Relaxed structures: R-3m RbLuO2(0001) on R-3m RbYS2(0001)

8 cells of RbLuO2(0001) on 6 of RbYS2(0001), with [1-210] along [1-100]; the film is strained by +4.1% and +4.1% in the plane and −2.0% along its normal. The learned potential PET-MAD placed the film on the substrate, for up to three pairs of terminations. DFT then relaxed up to 6 Å on each side of the interface, with the rest of the substrate held and the rest of the film rigid, and the same atoms of each slab alone.

The interface (24 Lu, 48 O, 42 Rb, 36 S and 18 Y atoms), relaxed in r2SCAN+rVV10:
168
Lattice="-6.0712 -3.5052 0 6.0712 -10.5157 0 0 0 56" pbc="T T F"
Rb 1.997 -10.531 7.229
Rb -0.026 -7.026 7.229
Rb -2.05 -3.521 7.229
S 0.003 -11.68 9.301
S 4.036 -11.689 9.277
S -2.02 -8.174 9.301
S 2.012 -8.184 9.277
S -4.044 -4.669 9.301
S -0.012 -4.678 9.277
Y 4.06 -9.341 10.734
Y 2.036 -5.836 10.734
Y 0.012 -2.33 10.734
Y 2.001 -12.864 10.777
Y -0.023 -9.359 10.777
Y -2.047 -5.854 10.777
S 2.035 -10.506 12.241
S 6.054 -10.523 12.24
S 0.011 -7.001 12.241
S 4.03 -7.017 12.24
S -2.012 -3.495 12.241
S 2.007 -3.512 12.24
Rb 0 -11.684 14.55
Rb -2.024 -8.179 14.55
Rb 2.024 -8.179 14.55
Rb -4.047 -4.674 14.55
Rb 0 -4.674 14.55
Rb -2.024 -1.168 14.55
S 0 -9.347 16.882
S 4.048 -9.347 16.882
S -2.024 -5.842 16.882
S 2.024 -5.842 16.882
S -4.048 -2.337 16.882
S 0 -2.337 16.882
Y 2.024 -10.516 18.358
Y 0 -7.011 18.358
Y 4.048 -7.011 18.358
Y -2.024 -3.505 18.358
Y 2.024 -3.505 18.358
Y 0 0 18.358
S 0 -11.684 19.834
S -2.024 -8.179 19.834
S 2.024 -8.179 19.834
S -4.047 -4.674 19.834
S 0 -4.674 19.834
S -2.024 -1.168 19.834
Rb 0 -9.347 22.166
Rb 4.048 -9.347 22.166
Rb -2.024 -5.842 22.166
Rb 2.024 -5.842 22.166
Rb -4.048 -2.337 22.166
Rb 0 -2.337 22.166
S 2.034 -10.511 24.497
S -4.025 -6.996 24.514
S 0.005 -7.014 24.509
S 4.024 -6.998 24.501
S -2.019 -3.503 24.509
S 0.007 -0.026 24.499
Y -0.013 -11.692 25.941
Y -2.024 -8.172 26.009
Y 2.018 -8.174 25.98
Y -4.032 -4.672 26.005
Y 0.028 -4.663 25.965
Y -2.017 -1.176 25.982
S 1.981 -12.821 27.423
S -0.015 -9.397 27.417
S -1.939 -5.802 27.441
S 4.06 -9.357 27.452
S 2.011 -5.832 27.512
S 0.013 -2.351 27.501
Rb 2.067 -10.32 29.759
Rb 3.857 -7.075 29.839
Rb 0.006 -0.14 29.823
Rb 0.124 -4.532 30.026
Rb 0.058 -7.764 30.073
Rb -3.235 -6.351 30.142
Rb -2.688 -2.859 30.137
O 2.096 -8.033 32.043
O 2.152 -11.582 32.117
O -0.893 -9.721 32.086
O -0.966 -6.238 32.062
O -3.954 -4.492 32.075
O 2.089 -4.518 32.108
O -0.895 -2.764 32.11
O 5.13 -9.772 32.157
Lu 1.087 -9.767 33.136
Lu 4.144 -8.051 33.12
Lu -1.943 -8.035 33.142
Lu 1.131 -6.263 33.144
Lu 1.109 -13.26 33.15
Lu 4.142 -11.506 33.156
Lu -1.934 -4.526 33.194
Lu 1.073 -2.738 33.17
O 0.086 -11.508 34.21
O 3.118 -9.755 34.218
O 0.092 -8.011 34.207
O -2.945 -6.26 34.224
O 3.116 -6.268 34.199
O 0.087 -4.521 34.226
O -2.941 -2.773 34.243
O 0.101 -1.016 34.237
Rb 2.116 -11.521 36.305
Rb -0.92 -9.769 36.305
Rb 5.152 -9.769 36.305
Rb 2.116 -8.016 36.305
Rb -0.92 -6.263 36.305
Rb -3.955 -4.511 36.305
Rb 2.116 -4.511 36.305
Rb -0.92 -2.758 36.305
O 1.105 -13.274 38.398
O 4.14 -11.521 38.398
O 1.105 -9.768 38.398
O -1.931 -8.016 38.398
O 4.14 -8.016 38.398
O 1.105 -6.263 38.398
O -1.931 -4.51 38.398
O 1.105 -2.758 38.398
Lu 0.093 -11.521 39.463
Lu 3.128 -9.769 39.463
Lu 0.093 -8.016 39.463
Lu -2.943 -6.264 39.463
Lu 3.128 -6.264 39.463
Lu 0.093 -4.511 39.463
Lu -2.943 -2.758 39.463
Lu 0.093 -1.006 39.463
O 2.117 -11.522 40.529
O -0.919 -9.77 40.529
O 5.153 -9.77 40.529
O 2.117 -8.017 40.529
O -0.919 -6.264 40.529
O -3.954 -4.512 40.529
O 2.117 -4.512 40.529
O -0.919 -2.759 40.529
Rb 1.104 -13.274 42.621
Rb 4.14 -11.521 42.621
Rb 1.104 -9.769 42.621
Rb -1.931 -8.016 42.621
Rb 4.14 -8.016 42.621
Rb 1.104 -6.263 42.621
Rb -1.931 -4.511 42.621
Rb 1.104 -2.758 42.621
O 0.111 -11.492 44.696
O 3.12 -9.786 44.651
O 0.084 -8.033 44.651
O -2.952 -6.281 44.651
O 3.146 -6.234 44.696
O 0.111 -4.481 44.696
O -2.925 -2.728 44.696
O 0.084 -1.023 44.651
Lu 5.162 -9.75 45.733
Lu 2.126 -7.998 45.733
Lu -0.909 -6.245 45.733
Lu -3.945 -4.493 45.733
Lu 2.109 -11.537 45.837
Lu -0.926 -9.784 45.837
Lu 2.109 -4.526 45.837
Lu -0.926 -2.773 45.837
O 1.08 -13.316 46.787
O 4.116 -8.059 46.787
O 1.08 -6.306 46.787
O -1.955 -4.553 46.787
O 4.178 -11.456 46.883
O 1.143 -9.704 46.883
O -1.893 -7.951 46.883
O 1.143 -2.693 46.883
Rb 3.186 -9.674 48.729
Rb 0.151 -7.921 48.729
Rb -2.885 -6.168 48.729
Rb 0.151 -0.911 48.729

The strained slab of R-3m RbLuO2(0001) alone (24 Lu, 48 O and 24 Rb atoms), relaxed in r2SCAN+rVV10:
96
Lattice="-6.0712 -3.5052 0 6.0712 -10.5157 0 0 0 32" pbc="T T F"
Rb 3.069 -9.87 6.816
Rb 0.034 -8.117 6.816
Rb -3.002 -6.365 6.816
Rb 0.034 -1.107 6.816
O 5.113 -9.836 8.579
O 2.077 -8.083 8.579
O -0.958 -6.331 8.579
O -3.994 -4.578 8.579
O 2.142 -11.477 8.692
O -0.893 -9.724 8.692
O 2.142 -4.466 8.692
O -0.893 -2.713 8.692
Lu 1.117 -13.252 9.624
Lu 4.152 -7.994 9.624
Lu 1.117 -6.241 9.624
Lu -1.919 -4.489 9.624
Lu 4.13 -11.538 9.739
Lu 1.094 -9.786 9.739
Lu -1.941 -8.033 9.739
Lu 1.094 -2.775 9.739
O 0.073 -11.555 10.724
O 3.108 -6.297 10.724
O 0.073 -4.544 10.724
O -2.963 -2.792 10.724
O 3.141 -9.746 10.777
O 0.105 -7.994 10.777
O -2.93 -6.241 10.777
O 0.105 -0.983 10.777
Rb 2.116 -11.522 12.842
Rb -0.92 -9.77 12.842
Rb 5.151 -9.77 12.842
Rb 2.116 -8.017 12.842
Rb -0.92 -6.264 12.842
Rb -3.955 -4.512 12.842
Rb 2.116 -4.512 12.842
Rb -0.92 -2.759 12.842
O 1.104 -13.274 14.935
O 4.14 -11.522 14.935
O 1.104 -9.769 14.935
O -1.931 -8.016 14.935
O 4.14 -8.016 14.935
O 1.104 -6.264 14.935
O -1.931 -4.511 14.935
O 1.104 -2.759 14.935
Lu 0.092 -11.522 16
Lu 3.128 -9.77 16
Lu 0.092 -8.017 16
Lu -2.943 -6.264 16
Lu 3.128 -6.264 16
Lu 0.092 -4.512 16
Lu -2.943 -2.759 16
Lu 0.092 -1.006 16
O 2.117 -11.523 17.066
O -0.919 -9.77 17.066
O 5.153 -9.77 17.066
O 2.117 -8.018 17.066
O -0.919 -6.265 17.066
O -3.954 -4.512 17.066
O 2.117 -4.512 17.066
O -0.919 -2.76 17.066
Rb 1.104 -13.275 19.157
Rb 4.14 -11.522 19.157
Rb 1.104 -9.77 19.157
Rb -1.932 -8.017 19.157
Rb 4.14 -8.017 19.157
Rb 1.104 -6.264 19.157
Rb -1.932 -4.512 19.157
Rb 1.104 -2.759 19.157
O 0.111 -11.492 21.232
O 3.12 -9.787 21.187
O 0.084 -8.034 21.187
O -2.952 -6.281 21.187
O 3.146 -6.234 21.232
O 0.111 -4.482 21.232
O -2.925 -2.729 21.232
O 0.084 -1.024 21.187
Lu 5.162 -9.751 22.27
Lu 2.126 -7.998 22.27
Lu -0.909 -6.246 22.27
Lu -3.945 -4.493 22.27
Lu 2.109 -11.537 22.373
Lu -0.927 -9.785 22.373
Lu 2.109 -4.527 22.373
Lu -0.927 -2.774 22.373
O 1.08 -13.317 23.323
O 4.116 -8.059 23.323
O 1.08 -6.307 23.323
O -1.955 -4.554 23.323
O 4.178 -11.457 23.42
O 1.142 -9.704 23.42
O -1.893 -7.952 23.42
O 1.142 -2.694 23.42
Rb 3.186 -9.674 25.266
Rb 0.151 -7.922 25.266
Rb -2.885 -6.169 25.266
Rb 0.151 -0.911 25.266
